Relaxed point defects in BeZnSi2P4 (I-4)

Each is one defect in a periodic cell, named by the atoms that it adds and removes. Nearby atoms may have rearranged, and its site needn't be the most stable one. Unless it was free, the lattice is the bulk crystal's, which may come from another functional.

One interstitial Mn atom (Be6MnP24Si12Zn6, charge +3, atomic moments summing to 3.7 μB), loosely relaxed in r2SCAN:
49
Lattice="2.6212 -7.8637 -5.1781 2.6212 7.8637 -5.1781 7.8637 -2.6212 5.1781" pbc="T T T"
Zn 5.318 -2.622 -7.761
Si 7.84 -0.007 -7.766
Zn 5.239 2.624 -7.756
P 6.608 -3.973 -6.396
P 9.075 -1.324 -6.414
P 3.877 -1.249 -6.362
P 6.622 1.31 -6.407
P 3.856 3.943 -6.411
Si 5.225 -5.261 -5.17
Be 7.78 -2.593 -5.209
Be 13.09 -2.638 -5.167
Be 2.704 2.569 -5.216
Be 7.846 2.628 -5.16
Si 5.236 5.235 -5.182
Be 2.614 -2.633 -5.112
Si 10.392 -0.05 -5.12
Si 5.3 0.041 -5.119
P 9.179 -3.856 -3.952
P 6.525 -6.644 -3.936
P 3.94 -3.883 -3.924
P 6.536 -1.382 -3.9
P 11.792 -1.361 -3.935
P 3.927 1.351 -3.906
P 9.152 1.381 -3.922
P 6.524 3.869 -3.929
P 3.932 6.614 -3.943
Zn 7.755 -5.255 -2.58
Mn 10.463 -5.278 -2.58
Si 5.224 -2.626 -2.578
Si 10.486 -2.536 -2.579
Zn 2.618 -0.035 -2.579
Zn 7.863 -0.001 -2.581
Si 5.235 2.621 -2.6
Si 10.484 2.606 -2.6
Zn 7.836 5.232 -2.592
P 9.251 3.93 -1.252
P 9.212 -6.643 -1.175
P 6.46 -3.924 -1.214
P 3.992 -1.329 -1.219
P 9.222 -1.304 -1.207
P 1.241 1.279 -1.211
P 6.445 1.297 -1.242
Si 7.858 2.609 -0.123
Si 7.857 -2.639 0
Be 5.225 -0.018 0.008
P 9.152 -4.001 1.25
P 6.535 -1.283 1.23
P 9.159 1.206 1.217
Si 7.853 -0.118 2.586

One interstitial Mn atom (Be6MnP24Si12Zn6, charge +1, atomic moments summing to 3.6 μB), loosely relaxed in r2SCAN:
49
Lattice="2.6212 -7.8637 -5.1781 2.6212 7.8637 -5.1781 7.8637 -2.6212 5.1781" pbc="T T T"
Zn 5.302 -2.623 -7.774
P 6.613 -3.958 -6.423
P 3.86 -1.25 -6.388
P 9.095 -1.304 -6.435
P 6.639 1.319 -6.429
P 3.878 3.951 -6.42
Si 5.226 -5.247 -5.191
Be 7.819 -2.602 -5.212
Be 13.088 -2.627 -5.175
Si 5.306 0.024 -5.162
Si 10.422 -0.016 -5.152
Be 2.716 2.58 -5.193
Be 7.862 2.634 -5.164
Be 2.627 -2.618 -5.13
P 6.53 -6.623 -3.961
P 9.18 -3.79 -3.969
P 11.79 -1.345 -3.951
P 3.956 -3.873 -3.935
P 6.555 -1.384 -3.932
P 3.971 1.352 -3.931
P 9.174 1.386 -3.928
P 6.532 3.874 -3.936
P 3.945 6.629 -3.95
Mn 10.474 -5.212 -2.679
Si 5.239 -7.855 -2.593
Zn 2.628 -5.23 -2.59
Zn 7.784 -5.231 -2.606
Si 5.242 -2.614 -2.585
Si 10.469 -2.517 -2.584
Zn 2.631 -0.011 -2.596
Zn 7.86 0.004 -2.586
Si 5.249 2.62 -2.588
Si 10.486 2.621 -2.581
P 9.222 -6.605 -1.221
P 6.478 -3.91 -1.231
P 4.002 -1.32 -1.239
P 9.233 -1.287 -1.208
P 1.242 1.298 -1.241
P 6.462 1.302 -1.245
P 9.233 3.914 -1.245
Si 2.626 -2.615 -0.004
Si 7.868 -2.62 -0.001
Be 5.235 -0.007 0.003
Si 7.878 2.557 -0.045
P 9.153 -3.994 1.244
P 6.561 -1.258 1.227
P 9.216 1.177 1.181
Zn 5.243 -2.626 2.586
Si 7.867 -0.053 2.583

One interstitial Mn atom (Be6MnP24Si12Zn6, charge -1, atomic moments summing to 2.4 μB), loosely relaxed in r2SCAN:
49
Lattice="2.6212 -7.8637 -5.1781 2.6212 7.8637 -5.1781 7.8637 -2.6212 5.1781" pbc="T T T"
Zn 5.308 -2.643 -7.838
P 3.9 3.951 -6.456
P 6.613 -3.942 -6.436
P 3.867 -1.338 -6.425
P 9.086 -1.295 -6.424
P 6.617 1.3 -6.422
Si 5.246 -5.243 -5.19
Be 7.791 -2.594 -5.206
Si 5.257 -0.011 -5.169
Be 2.723 2.573 -5.233
Be 2.61 -2.638 -5.147
Si 10.42 0.02 -5.146
Be 7.844 2.628 -5.148
P 9.084 -3.798 -3.992
P 11.754 -1.381 -3.958
P 3.949 6.647 -3.97
P 6.541 -6.607 -3.936
P 3.959 -3.883 -3.935
P 6.538 -1.378 -3.924
P 3.972 1.366 -3.937
P 9.133 1.38 -3.888
P 6.53 3.887 -3.931
Mn 10.488 -5.293 -2.733
Si 5.241 -7.851 -2.591
Zn 2.623 -5.265 -2.62
Zn 7.826 -5.229 -2.56
Si 5.244 -2.626 -2.574
Si 10.452 -2.647 -2.635
Zn 2.621 0.017 -2.584
Si 5.258 2.617 -2.573
Si 10.47 2.634 -2.575
Zn 7.842 -0.011 -2.531
P 9.233 -6.627 -1.183
P 6.479 -3.915 -1.205
P 4.007 -1.309 -1.242
P 9.264 -1.342 -1.238
P 6.49 1.336 -1.205
P 1.241 1.354 -1.25
P 9.229 3.927 -1.227
Be 10.474 -10.453 -0.023
Si 2.625 -2.61 -0.013
Si 7.873 -2.602 0.015
Be 5.253 0.014 0.012
Si 7.885 2.626 0.066
P 9.288 1.158 1.126
P 9.162 -3.993 1.247
P 6.583 -1.215 1.242
Zn 5.26 -2.601 2.591
Si 7.891 0.063 2.566

One interstitial Mn atom (Be6MnP24Si12Zn6, charge -3), relaxed in r2SCAN:
49
Lattice="2.6212 -7.8637 -5.1781 2.6212 7.8637 -5.1781 7.8637 -2.6212 5.1781" pbc="T T T"
Zn 5.141 -2.521 -7.837
P 6.567 -3.809 -6.563
P 3.842 -1.266 -6.382
P 9.11 -1.318 -6.404
P 6.629 1.27 -6.397
P 3.858 3.933 -6.407
Si 5.397 -5.194 -5.188
Be 7.832 -2.643 -5.193
Be 7.854 2.625 -5.163
Si 5.24 5.238 -5.158
Be 2.641 -2.634 -5.14
Si 5.219 0.02 -5.135
P 6.567 -6.686 -3.965
P 6.521 -1.406 -3.957
P 3.992 -3.894 -3.932
P 9.156 -3.784 -3.93
P 11.785 -1.384 -3.924
P 3.928 1.42 -3.915
P 9.205 1.364 -3.948
P 6.534 3.84 -3.927
P 3.96 6.646 -3.948
Zn 7.935 -0.098 -2.658
Si 5.301 -7.841 -2.591
Zn 2.647 -5.25 -2.582
Zn 7.872 -5.24 -2.596
Si 5.242 -2.618 -2.575
Si 10.439 -2.629 -2.578
Zn 2.62 0.027 -2.572
Si 10.464 2.622 -2.552
Zn 7.867 5.231 -2.59
Si 5.245 2.625 -2.509
P 6.497 1.147 -1.389
P 9.259 -6.559 -1.242
P 6.485 -3.927 -1.233
P 3.993 -1.323 -1.229
P 9.254 -1.313 -1.198
P 1.281 1.365 -1.199
P 9.183 3.879 -1.206
Mn 5.269 2.641 -0.114
Be 10.483 -10.474 -0.004
Si 7.887 -7.874 -0.011
Si 7.866 -2.615 0.013
Be 5.276 0 -0.015
Be 10.456 0.023 0.044
Si 7.676 2.59 -0.023
P 9.098 1.292 1.208
P 9.154 -4.004 1.263
P 6.576 -1.242 1.263
Si 7.899 0.008 2.603

One interstitial Mn atom (Be6MnP24Si12Zn6, charge -2, atomic moments summing to 1.9 μB), relaxed in r2SCAN:
49
Lattice="2.6212 -7.8637 -5.1781 2.6212 7.8637 -5.1781 7.8637 -2.6212 5.1781" pbc="T T T"
Zn 5.289 -2.637 -7.802
Zn 5.231 2.576 -7.802
P 3.893 3.944 -6.453
P 6.61 -3.946 -6.432
P 3.891 -1.306 -6.396
P 9.091 -1.299 -6.428
P 6.618 1.29 -6.418
Si 5.24 -5.242 -5.185
Be 7.811 -2.605 -5.195
Si 5.276 -0.039 -5.154
Si 10.441 0.017 -5.155
Be 2.701 2.576 -5.215
Be 7.849 2.62 -5.145
P 9.072 -3.836 -4.022
P 11.732 -1.415 -3.954
P 3.941 6.636 -3.964
P 6.535 -6.612 -3.936
P 3.945 -3.882 -3.935
P 6.57 -1.396 -3.902
P 3.971 1.362 -3.942
P 9.149 1.372 -3.889
P 6.532 3.887 -3.93
Mn 10.485 -5.238 -2.76
Si 5.239 -7.86 -2.59
Zn 7.81 -5.228 -2.56
Si 10.469 -2.731 -2.6
Si 5.246 -2.629 -2.574
Zn 2.608 0.025 -2.585
Si 5.251 2.614 -2.574
Si 10.473 2.638 -2.573
Zn 7.864 -0.024 -2.525
P 9.209 -6.595 -1.204
P 6.473 -3.912 -1.195
P 9.276 -1.371 -1.24
P 3.998 -1.311 -1.245
P 6.491 1.327 -1.224
P 1.232 1.367 -1.247
P 9.232 3.935 -1.241
Be 10.471 -10.45 -0.022
Be 10.482 -5.246 -0.002
Si 2.619 -2.614 -0.01
Si 7.872 -2.588 0.017
Be 5.254 0.015 0.007
Si 7.865 2.644 0.035
P 9.278 1.204 1.118
P 9.159 -3.994 1.238
P 6.602 -1.184 1.248
Zn 5.276 -2.583 2.578
Si 7.91 0.123 2.576

One interstitial Mn atom (Be6MnP24Si12Zn6, atomic moments summing to 2.9 μB), relaxed in r2SCAN:
49
Lattice="2.6212 -7.8637 -5.1781 2.6212 7.8637 -5.1781 7.8637 -2.6212 5.1781" pbc="T T T"
Be 5.249 0.008 -10.34
Zn 5.246 -2.615 -7.77
P 6.626 -3.934 -6.422
P 3.863 -1.301 -6.424
P 9.111 -1.302 -6.399
P 6.626 1.299 -6.423
P 3.869 3.939 -6.434
Si 5.27 -5.236 -5.186
Be 2.622 -2.605 -5.168
Be 7.859 -2.627 -5.168
Si 5.241 0 -5.188
Si 10.474 0.004 -5.155
Be 2.636 2.612 -5.197
Be 7.84 2.616 -5.153
Si 5.227 5.233 -5.183
P 9.205 -3.856 -3.956
P 3.946 1.373 -3.955
P 6.574 -6.626 -3.939
P 3.951 -3.881 -3.948
P 6.533 -1.38 -3.95
P 11.775 -1.378 -3.932
P 9.172 1.377 -3.928
P 6.522 3.871 -3.935
P 3.959 6.624 -3.94
Si 5.263 -7.868 -2.574
Zn 2.628 -5.248 -2.597
Si 5.232 -2.619 -2.609
Si 10.479 -2.62 -2.58
Zn 2.609 0.015 -2.616
Zn 7.861 -0.013 -2.601
Si 5.228 2.621 -2.589
Zn 7.801 -5.14 -2.459
P 3.96 -1.343 -1.28
P 6.482 1.308 -1.274
P 9.266 3.943 -1.267
P 9.242 -6.581 -1.195
P 6.435 -3.877 -1.193
P 9.24 -1.315 -1.244
P 1.268 1.311 -1.22
Be 5.18 -0.071 -0.087
Si 7.865 -2.589 0.001
Si 7.905 2.647 -0.035
P 9.151 -3.983 1.227
P 9.212 1.23 1.219
Mn 6.492 1.307 1.227
P 6.57 -1.233 1.258
Si 7.874 -5.242 2.58
Zn 5.23 -2.611 2.586
Si 7.898 0.004 2.632

One interstitial Mn atom (Be6MnP24Si12Zn6, charge +2, atomic moments summing to 4.3 μB), loosely relaxed in r2SCAN:
49
Lattice="2.6212 -7.8637 -5.1781 2.6212 7.8637 -5.1781 7.8637 -2.6212 5.1781" pbc="T T T"
Zn 5.314 -2.624 -7.765
Si 7.842 -0.008 -7.753
Zn 5.234 2.627 -7.756
P 6.603 -3.97 -6.401
P 9.081 -1.325 -6.422
P 3.888 -1.239 -6.366
P 6.62 1.312 -6.419
P 3.861 3.94 -6.414
Si 5.224 -5.26 -5.166
Be 7.789 -2.597 -5.197
Be 13.095 -2.633 -5.166
Be 2.69 2.577 -5.2
Be 7.848 2.627 -5.158
Si 5.234 5.235 -5.178
Be 2.611 -2.634 -5.113
Si 5.305 0.047 -5.115
Si 10.387 -0.049 -5.116
P 9.183 -3.848 -3.961
P 6.519 -6.651 -3.943
P 3.945 -3.879 -3.93
P 6.531 -1.387 -3.906
P 11.787 -1.363 -3.942
P 3.937 1.357 -3.909
P 9.159 1.383 -3.921
P 6.519 3.863 -3.936
P 3.939 6.619 -3.945
Zn 7.76 -5.266 -2.583
Mn 10.467 -5.262 -2.569
Si 5.226 -2.631 -2.567
Si 10.489 -2.535 -2.568
Zn 2.621 -0.037 -2.584
Zn 7.855 -0.001 -2.579
Si 5.235 2.624 -2.586
Si 10.482 2.605 -2.581
Zn 7.836 5.224 -2.593
P 9.248 3.933 -1.257
P 9.199 -6.654 -1.19
P 6.472 -3.926 -1.223
P 3.99 -1.335 -1.229
P 9.218 -1.307 -1.214
P 1.254 1.279 -1.224
P 6.451 1.299 -1.246
Si 7.857 2.614 -0.114
Si 7.855 -2.639 0.006
Be 5.224 -0.019 0.008
P 9.145 -4.009 1.247
P 6.536 -1.28 1.228
P 9.144 1.196 1.214
Si 7.843 -0.12 2.604
